Relaxed structures: Cd3Ta on amorphous HfO2

The learned potential PET-MAD made the oxide and the electrode by melting and quenching. DFT then relaxed the atoms toward forces of 0.1 eV/Å.

A periodic stack of oxide and electrode (Cd44Hf42O84Ta14), relaxed in r2SCAN:
184
Lattice="10.5 0 0 0 10.5 0 0 0 27.296" pbc="T T T"
O 9.82 0.189 0.123
O 6.973 0.738 0.115
O 6.273 4.855 0.128
O 4.197 3.433 0.212
O 1.575 5.977 0.229
Hf 3.113 1.695 0.292
Hf 6.406 2.76 0.758
O 8.385 3.373 0.765
O 4.295 8.516 1.007
Hf 5.521 10.166 1.04
O 9.883 5.37 1.141
O 3.908 6.044 1.215
Hf 5.785 6.788 1.157
O 1.672 8.428 1.196
O 7.003 8.757 1.205
O 9.64 8.172 1.323
Hf 10.434 3.49 1.589
O 2.467 0.286 1.712
O 4.875 1.571 1.704
Hf 0.228 9.92 1.734
O 2.111 2.9 1.758
O 7.597 6.05 1.918
Hf 0.607 6.744 2.028
Hf 3.656 4.327 2.211
O 5.661 4.08 2.319
O 0.034 1.501 2.421
O 7.163 2.056 2.743
Hf 8.067 7.986 2.828
O 8.932 10.018 2.829
Hf 3.253 9.015 2.942
O 1.002 4.803 3.016
O 5.295 10.013 3.033
O 5.809 7.363 3.137
O 2.272 7.231 3.272
Hf 2.03 1.513 3.428
Hf 7.309 4.417 3.459
O 9.191 3.497 3.611
O 9.74 7.073 3.673
O 1.191 9.795 3.669
Hf 8.817 1.283 3.765
O 3.657 2.765 3.818
Hf 5.452 1.46 3.852
O 3.845 5.244 3.949
O 3.405 0.256 4.27
O 7.439 5.991 4.631
O 7.682 8.568 4.698
O 6.104 3.538 4.811
O 7.144 0.834 4.946
O 0.896 2.268 4.859
Hf 0.434 4.175 4.893
O 3.85 8.351 4.986
Hf 2.784 6.578 5.136
Hf 5.903 7.431 5.302
O 9.58 0.387 5.458
Hf 4.285 3.883 5.559
Hf 0.618 9.372 5.636
O 2.187 4.648 5.75
Hf 9.034 6.87 5.72
O 1.004 7.395 5.68
O 4.626 1.686 5.916
O 9.722 5.081 6.136
O 4.673 5.962 6.104
Hf 3.975 10.329 6.205
O 5.751 9.366 6.337
Hf 7.795 9.883 6.263
O 9.485 8.689 6.603
O 2.071 10.033 6.722
O 7.319 7.25 6.808
Cd 10.134 1.843 7.481
Cd 1.82 3.924 8.424
Cd 4.502 2.431 8.645
Cd 4.544 5.287 8.568
Cd 7.542 8.076 8.934
Cd 2.163 6.756 9.04
Cd 9.61 5.352 9.123
Cd 8.288 0.364 9.191
Cd 1.971 0.89 9.282
Cd 7.195 3.422 9.313
Cd 4.728 8.063 9.959
Ta 10.221 2.67 10.142
Cd 10.228 7.978 10.109
Cd 4.519 0.436 10.824
Cd 6.468 6.014 10.773
Cd 2.676 3.197 11.271
Cd 2.382 8.892 11.289
Cd 10.495 10.485 11.443
Cd 0.851 5.394 11.493
Cd 6.822 9.358 11.597
Ta 8.585 4.326 11.745
Cd 8.038 1.394 11.927
Cd 5.655 3.186 11.986
Cd 3.831 6.316 12.194
Cd 9.128 8.093 12.811
Ta 0.142 2.612 12.879
Cd 6.946 5.935 13.694
Cd 3.182 1.895 13.752
Ta 1.462 7.456 13.766
Cd 3.847 9.434 13.773
Ta 2.147 4.661 14.05
Ta 9.98 5.373 14.061
Cd 1.082 10.37 14.153
Ta 8.095 3.196 14.263
Cd 6.793 8.726 14.497
Cd 5.956 1.057 14.74
Ta 8.955 0.671 14.786
Cd 5.138 4.002 14.773
Ta 3.805 6.762 15.105
Ta 0.348 2.774 15.48
Ta 9.896 7.9 15.613
Ta 1.151 5.788 16.283
Ta 1.951 8.558 16.404
Cd 2.706 1.03 16.494
Ta 4.656 9.055 16.585
Cd 6.451 6.68 16.66
Cd 8.841 5.129 16.758
Cd 3.163 3.844 16.929
Cd 7.589 9.722 17.034
Cd 10.452 0.08 17.242
Cd 8.28 2.165 17.164
Cd 5.378 1.302 17.744
Cd 6.277 4.01 18.039
Cd 3.531 6.617 18.029
Cd 0.523 3.178 18.357
Cd 0.255 7.448 18.535
Cd 2.618 9.827 18.854
Cd 5.695 8.764 19.168
O 6.929 4.705 20.335
O 10.129 6.535 20.463
O 2.606 0.761 20.584
O 7.234 7.865 20.839
Hf 8.145 6.126 21.027
Hf 1.149 2.097 21.068
O 5.376 9.975 21.204
O 1.685 3.99 21.39
O 9.894 1.75 21.731
O 4.464 2.747 21.788
Hf 4.045 0.728 21.982
Hf 6.042 4.01 22.015
Hf 0.865 5.826 21.957
O 2.921 6.053 22.441
Hf 6.786 9.078 22.38
O 8.781 9.825 22.426
O 9.463 5.34 22.478
O 7.038 5.637 22.719
O 2.881 9.577 22.844
O 7.49 2.99 22.858
O 2.239 1.879 23.007
O 0.862 7.627 23.088
Hf 8.631 1.25 23.17
Hf 2.925 3.837 23.182
O 6.68 0.469 23.311
O 5.207 7.989 23.481
Hf 3.07 7.684 23.618
O 4.845 4.465 23.71
O 1.083 4.665 23.758
O 7.982 7.877 23.755
Hf 9.884 8.774 23.824
Hf 8.537 4.49 23.986
O 4.334 0.89 24.132
O 0.324 0.14 24.256
Hf 2.487 0.176 24.54
O 9.448 2.696 24.497
Hf 6.467 7.226 24.936
O 8.401 0.452 25.232
O 7.062 5.195 25.187
O 2.378 6.491 25.209
Hf 6.066 0.704 25.288
O 2.951 3.787 25.304
O 2.817 8.898 25.437
O 9.634 5.24 25.596
Hf 1.193 4.883 25.75
O 9.727 8.48 25.729
Hf 4.976 4.407 25.775
O 6.447 9.203 25.763
Hf 10.235 1.412 25.866
O 6.116 2.68 25.878
O 4.832 6.613 26.138
O 1.769 1.129 26.196
O 4.419 0.457 26.695
O 7.552 7.189 26.752
Hf 8.299 9.284 26.816
O 0.406 3.17 26.921
Hf 2.928 7.41 26.99
Hf 8.279 5.349 27.179

A periodic stack of oxide and electrode (Cd44Hf42O84Ta14), relaxed in r2SCAN:
184
Lattice="10.5 0 0 0 10.5 0 0 0 27.1466" pbc="T T T"
O 5.543 3.983 0.026
Hf 1.31 0.831 0.247
O 0.736 9.409 0.331
Hf 4.901 5.99 0.522
O 9.456 0.904 0.555
O 3.154 7.802 0.565
Hf 8.038 4.098 0.726
O 9.385 7.679 0.743
O 7.478 9.507 0.715
O 7.106 5.837 0.802
Hf 4 3.09 1.175
Hf 1.139 7.654 1.242
O 5.537 1.47 1.267
O 2.088 3.753 1.713
O 9.961 3.829 1.677
O 5.507 7.619 1.669
Hf 7.552 7.688 1.701
O 2.743 10.481 1.671
Hf 4.36 9.324 1.875
O 0.896 1.361 2.193
O 4.487 4.938 2.168
O 7.607 2.89 2.253
Hf 9.422 1.729 2.477
O 0.792 6.231 2.657
O 0.422 8.762 2.962
O 7.95 0.597 3.213
Hf 6.204 1.722 3.23
O 4.317 2.633 3.191
O 3.081 8.505 3.329
Hf 0.913 4.252 3.388
O 7.519 8.564 3.44
Hf 1.577 10.357 3.433
O 7.974 6.09 3.494
O 5.165 10.322 3.458
O 9.679 3.014 4.083
Hf 4.495 4.49 4.157
O 10.285 0.509 4.316
O 2.668 5.292 4.342
Hf 10.342 7.246 4.316
O 6.413 3.538 4.551
O 5.109 6.396 4.642
O 1.638 2.836 4.693
Hf 8.333 4.49 4.814
O 10.239 5.293 4.85
Hf 3.13 7.269 4.859
O 2.837 0.369 4.984
Hf 6.964 7.219 4.982
Hf 8.178 10.018 4.958
O 6.519 1.042 5.271
O 1.318 7.661 5.448
O 8.96 8.155 5.428
Hf 4.823 10.146 5.505
O 6.527 9.04 5.802
Hf 10.091 1.929 5.876
O 4.293 3.538 6.042
Hf 2.774 2.083 6.108
O 7.535 5.725 6.145
O 3.978 8.471 6.199
O 8.343 3.03 6.322
O 9.031 0.406 6.52
Hf 6.082 2.594 6.523
O 4.57 1.145 6.85
O 1.134 1.91 7.132
Cd 4.506 7.693 8.298
Cd 9.665 7.75 8.278
Cd 7.003 5.881 8.62
Cd 9.014 0.041 8.829
Cd 8.183 3.129 8.825
Cd 1.815 7.255 9.348
Cd 10.134 5.154 9.403
Cd 6.421 1.005 9.662
Cd 7.2 8.539 9.688
Cd 0.277 2.195 9.89
Cd 5.51 3.838 9.906
Cd 3.77 10.326 9.99
Cd 0.833 9.868 10.519
Cd 3.007 2.665 10.806
Ta 5.047 6.867 10.924
Cd 2.676 5.298 11.404
Cd 7.727 5.818 11.595
Cd 0.122 7.089 11.73
Cd 8.263 0.052 11.857
Ta 2.937 8.285 11.916
Cd 7.942 2.933 12.047
Ta 5.616 9.294 12.023
Cd 0.088 4.307 12.287
Ta 5.312 1.493 12.361
Ta 2.707 0.537 12.634
Cd 0.018 1.549 12.812
Ta 5.265 4.254 12.82
Cd 8.303 8.04 13.343
Ta 5.519 6.95 13.683
Cd 0.642 9.099 13.674
Ta 2.69 3.231 13.825
Ta 2.951 6.411 14.058
Ta 3.699 9.237 14.435
Cd 7.802 5.115 14.543
Cd 0.026 6.25 14.617
Cd 6.547 9.925 14.809
Cd 7.137 2.42 14.868
Ta 4.372 1.538 14.982
Cd 9.26 0.512 15.234
Cd 10.297 3.371 15.215
Ta 1.752 0.841 15.266
Ta 4.816 4.424 15.48
Ta 4.506 7.183 16.223
Cd 7.473 7.467 16.246
Cd 1.601 8.308 16.329
Cd 2.11 5.356 16.727
Cd 2.888 2.703 17.193
Cd 4.019 10.128 17.212
Cd 9.563 9.222 17.4
Cd 7.692 4.446 17.474
Cd 9.852 6.39 17.533
Cd 5.798 2.299 17.551
Cd 6.871 10.15 17.876
Cd 0.608 1.088 18.032
Cd 4.827 5.125 18.274
Cd 0.1 3.85 18.544
Cd 4.951 7.971 18.936
Cd 8.417 1.943 18.963
O 1.565 0.288 20.253
O 3.79 5.106 20.43
O 1.477 7.24 20.366
O 4.284 1.882 20.639
Hf 1.901 5.316 20.671
O 9.361 8.703 20.823
Hf 0.954 9.028 21.051
O 7.985 1.482 21.287
O 1.544 3.258 21.252
O 4.929 7.867 21.259
Hf 5.358 5.831 21.425
Hf 2.565 1.497 21.497
O 6.383 3.962 21.522
Hf 5.998 1.878 21.758
O 9.811 4.952 21.93
O 6.275 10.3 21.919
Hf 8.43 10.097 21.973
O 7.281 6.212 22.191
Hf 9.281 7.012 22.211
O 2.494 9.633 22.401
Hf 4.598 9.395 22.471
O 2.095 5.348 22.708
O 10.3 10.324 22.725
O 0.48 7.863 22.773
Hf 7.95 4.267 22.893
O 4.237 1.027 22.99
Hf 0.766 3.796 23.137
O 7.959 8.446 23.116
O 4.747 6.037 23.265
O 1.823 2.038 23.486
O 6.841 2.56 23.563
O 9.466 3.058 23.864
O 9.03 6.1 24.018
Hf 6.661 7.098 24.207
O 5.213 8.72 24.205
Hf 0.991 9.337 24.153
O 6.888 4.986 24.538
O 4.074 3.611 24.567
Hf 3.136 5.599 24.571
O 2.442 7.55 24.736
Hf 3.361 1.644 24.778
O 1.385 4.517 24.956
Hf 5.948 3.347 25.219
O 10.192 8.307 25.287
O 2.69 10.197 25.257
O 8.045 0.236 25.515
O 0.13 0.311 25.456
O 5.288 1.398 25.478
Hf 9.331 1.919 25.539
O 4.902 6.711 25.737
Hf 3.826 8.522 25.814
Hf 9.403 6.54 25.92
O 7.649 7.574 25.857
O 9.366 4.576 26.431
O 0.492 2.527 26.51
O 7.576 2.574 26.497
Hf 9.257 9.514 26.703
O 3.163 5.006 26.821
Hf 6.467 0.526 26.856
O 2.983 2.008 26.853
O 0.752 6.323 26.947
Hf 1.135 4.349 27.088
O 4.939 9.701 27.057

A periodic stack of oxide and electrode (Cd44Hf42O84Ta14), relaxed in r2SCAN:
184
Lattice="10.5 0 0 0 10.5 0 0 0 27.2424" pbc="T T T"
Hf 5.986 1.822 -0.002
Hf 8.674 4.726 0.046
Hf 9.048 9.178 0.179
Hf 5.99 6.817 0.472
O 2.163 0.102 0.574
O 4.728 0.37 0.654
O 10.318 7.638 0.743
O 7.316 8.512 0.882
O 1.927 5.148 0.952
O 2.396 7.841 1.112
O 7.346 0.937 1.307
O 5.213 3.287 1.252
O 7.454 5.614 1.449
O 4.819 8.471 1.395
O 2.76 2.786 1.467
O 0.221 2.102 1.646
O 9.868 4.702 1.649
O 9.967 9.906 1.879
O 4.623 6.016 2.052
Hf 3.175 0.888 2.224
Hf 6.188 9.909 2.257
Hf 1.118 3.854 2.358
Hf 9.015 1.301 2.548
Hf 0.538 8.229 2.591
Hf 3.695 7.62 2.922
Hf 4.826 4.148 2.976
O 4.865 0.56 3.131
O 8.156 3.024 3.058
O 2.357 9.547 3.102
Hf 8.45 5.015 3.29
O 1.838 6.774 3.44
O 9.576 6.944 3.375
O 7.803 10.323 3.557
O 2.852 4.274 3.703
O 5.534 8.586 3.774
O 6.339 5.09 3.881
O 2.426 1.596 3.975
O 10.423 3.993 4.092
O 10.033 1.077 4.405
O 5.117 2.784 4.552
O 0.138 9.009 4.585
O 3.875 7.154 4.935
Hf 1.649 10.37 4.931
Hf 2.35 5.785 5.22
O 8.273 5.73 5.3
Hf 9.625 7.251 5.39
Hf 8.436 10.415 5.419
Hf 3.172 2.801 5.586
Hf 10.356 2.726 5.702
Hf 5.065 8.861 5.676
O 3.237 9.68 5.827
O 4.088 4.787 5.948
Hf 6.061 5.497 5.862
O 6.404 10.486 5.928
O 8.359 1.83 6.143
Hf 6.19 2.135 6.11
O 1.59 3.967 6.081
O 0.798 6.624 6.137
O 1.39 1.476 6.213
O 8.616 8.682 6.365
O 6.007 7.356 6.63
O 4.393 1.928 6.923
O 6.626 3.926 6.864
Cd 7.64 7.681 8.407
Cd 2.217 8.879 8.47
Cd 0.65 3.842 8.566
Cd 0.903 0.95 8.686
Cd 8.301 4.758 8.918
Cd 0.478 6.718 8.98
Cd 3.91 0.858 9.083
Cd 3.266 5.979 9.152
Cd 4.831 8.571 9.574
Cd 8.848 2.119 9.792
Cd 10.112 9.531 10.314
Cd 3.004 3.232 10.492
Cd 5.758 5.584 10.557
Cd 7.218 9.265 10.816
Ta 8.88 6.764 10.925
Cd 5.746 1.656 11.423
Cd 0.406 4.576 11.411
Cd 0.749 1.475 11.671
Cd 2.982 10.179 11.755
Ta 7.852 4.006 12.143
Cd 1.199 7.777 12.182
Cd 4.351 7.566 12.294
Ta 8.457 1.089 12.421
Ta 7.096 6.779 12.878
Ta 9.158 8.903 13.085
Cd 4.942 4.457 13.174
Cd 2.147 3.324 13.339
Ta 9.645 6.004 13.563
Ta 6.594 9.647 13.646
Cd 4.141 1.317 13.921
Ta 9.573 3.065 14.138
Ta 6.928 2.213 14.237
Cd 2.3 5.978 14.283
Cd 0.731 0.467 14.437
Cd 3.011 9.019 14.421
Cd 7.268 4.911 15.1
Ta 8.419 0.034 15.346
Cd 5.308 7.26 15.275
Ta 0.361 8.042 15.313
Ta 8.265 7.686 15.586
Cd 4.408 3.894 16.004
Cd 1.472 3.074 16.071
Ta 10.084 5.362 16.146
Cd 5.374 10.219 16.093
Cd 8.527 2.861 16.884
Cd 2.261 6.122 17.166
Cd 2.837 9.055 17.248
Cd 10.431 10.129 17.387
Cd 3.845 1.366 17.709
Cd 7.77 5.705 17.922
Cd 7.335 0.639 18.089
Cd 10.209 7.387 18.15
Cd 6.306 8.425 18.152
Cd 1.104 1.744 18.562
Cd 6.029 3.495 18.585
Ta 3.071 3.837 18.741
Cd 4.709 6.214 18.675
Cd 0.002 4.326 18.93
O 0.397 7.78 20.285
Hf 0.933 9.708 20.36
O 2.971 9.708 20.599
O 3.328 3.459 20.658
O 1.233 1.265 20.964
O 8.269 5.816 21.029
O 5.12 0.586 21.098
Hf 3.24 1.439 21.215
Hf 4.824 9.018 21.176
O 10.06 3.656 21.266
O 6.946 8.882 21.36
O 9.77 10.325 21.362
O 5.168 6.856 21.531
O 6.191 3.875 21.567
O 8.133 2.022 21.74
Hf 4.192 5.016 21.822
O 2.372 5.814 21.946
Hf 0.654 6.766 22.016
Hf 8.245 4.111 22.096
Hf 7.113 6.976 22.075
Hf 10.252 1.901 22.236
Hf 6.178 1.932 22.32
O 9.15 7.756 22.719
Hf 8.419 9.686 22.664
O 1.332 8.425 22.77
O 4.212 2.4 22.88
O 2.649 0.504 22.956
O 4.382 8.943 23.196
O 6.705 0.191 23.273
O 1.419 2.797 23.532
O 7.483 5.497 23.573
O 4.699 5.057 23.738
O 10.412 5.752 23.654
O 9.347 0.654 23.801
O 9.36 3.281 23.781
O 7.141 8.145 23.997
O 6.838 2.857 24.078
Hf 2.452 9.359 24.07
Hf 3.026 1.818 24.506
Hf 8.843 6.84 24.657
Hf 5.794 9.524 24.708
Hf 0.592 4.142 24.803
Hf 6.045 4.556 25.006
Hf 8.469 1.878 25.145
O 1.498 0.418 25.198
O 3.982 10.43 25.308
O 9.391 8.434 25.613
O 2.153 5.252 25.681
O 6.813 0.578 25.812
O 4.614 2.833 25.816
O 2.291 8.178 25.79
O 2.032 2.788 26.094
O 10.04 5.716 26.13
O 7.407 6.019 26.106
O 9.973 3.046 26.21
O 5.251 8.225 26.21
O 9.459 0.566 26.635
O 7.391 3.27 26.581
O 4.934 5.372 26.648
Hf 0.798 1.323 26.914
Hf 1.354 6.706 26.932
Hf 3.364 4.073 27.076
Hf 3.584 9.199 27.108
